Relaxed crystal structures

Cu7PdO6 (C2/m), relaxed in r2SCAN+U:
{"group": "I2/m", "cell": {"a": 5.908, "b": 5.82, "c": 9.95, "beta": 90.42}, "sites": [["Pd", "2c", 0.5, 0.5, 0], ["Cu", "2b", 0, 0.5, 0], ["Cu", "4e", 0.25, 0.25, 0.25], ["Cu", "2a", 0, 0, 0], ["Cu", "2d", 0.5, 0, 0], ["Cu", "4f", 0.25, 0.25, 0.75], ["O", "4i", 0.259, 0, 0.3729], ["O", "4i", 0.7409, 0, 0.3638], ["O", "4i", 0.2479, 0, 0.1149]]}

Cu7ZnO6 (C2/m), relaxed in r2SCAN+U:
{"group": "I2/m", "cell": {"a": 5.868, "b": 5.785, "c": 9.96, "beta": 89.95}, "sites": [["Zn", "2c", 0.5, 0.5, 0], ["Cu", "2b", 0, 0.5, 0], ["Cu", "4e", 0.25, 0.25, 0.25], ["Cu", "2a", 0, 0, 0], ["Cu", "2d", 0.5, 0, 0], ["Cu", "4f", 0.25, 0.25, 0.75], ["O", "4i", 0.2517, 0, 0.3744], ["O", "4i", 0.7422, 0, 0.364], ["O", "4i", 0.2509, 0, 0.1133]]}

Cu7PtO6 (C2/m), relaxed in r2SCAN+U:
{"group": "I2/m", "cell": {"a": 5.966, "b": 5.819, "c": 9.924, "beta": 90.92}, "sites": [["Pt", "2c", 0.5, 0.5, 0], ["Cu", "2b", 0, 0.5, 0], ["Cu", "4e", 0.25, 0.25, 0.25], ["Cu", "2a", 0, 0, 0], ["Cu", "2d", 0.5, 0, 0], ["Cu", "4f", 0.25, 0.25, 0.75], ["O", "4i", 0.258, 0, 0.3741], ["O", "4i", 0.7388, 0, 0.3649], ["O", "4i", 0.2474, 0, 0.1149]]}

KCu2O2 (Cmcm), relaxed in r2SCAN+U:
{"group": "Cmcm", "cell": {"a": 2.992, "b": 14.371, "c": 6.599}, "sites": [["K", "4c", 0, 0.3135, 0.25], ["Cu", "4a", 0, 0, 0], ["Cu", "4c", 0, 0.6167, 0.25], ["O", "8f", 0, 0.1257, 0.0541]]}

NaCu2O2 (C2/m), relaxed in r2SCAN+U:
{"group": "C2/m", "cell": {"a": 13.264, "b": 2.932, "c": 6.152, "beta": 102.41}, "sites": [["Cu", "4i", 0.643, 0, 0.8142], ["Cu", "2a", 0, 0, 0], ["Cu", "2c", 0, 0, 0.5], ["Na", "4i", 0.6726, 0, 0.319], ["O", "4i", 0.1437, 0, 0.5958], ["O", "4i", 0.1411, 0, 0.0269]]}

NaCu2O2 (C2/m), relaxed in r2SCAN+U:
{"group": "C2/m", "cell": {"a": 13.387, "b": 2.93, "c": 6.187, "beta": 104.69}, "sites": [["Cu", "4i", 0.6472, 0, 0.073], ["Cu", "4i", 0.0057, 0, 0.2277], ["Na", "4i", 0.6685, 0, 0.5949], ["O", "4i", 0.1497, 0, 0.2927], ["O", "4i", 0.1376, 0, 0.8545]]}
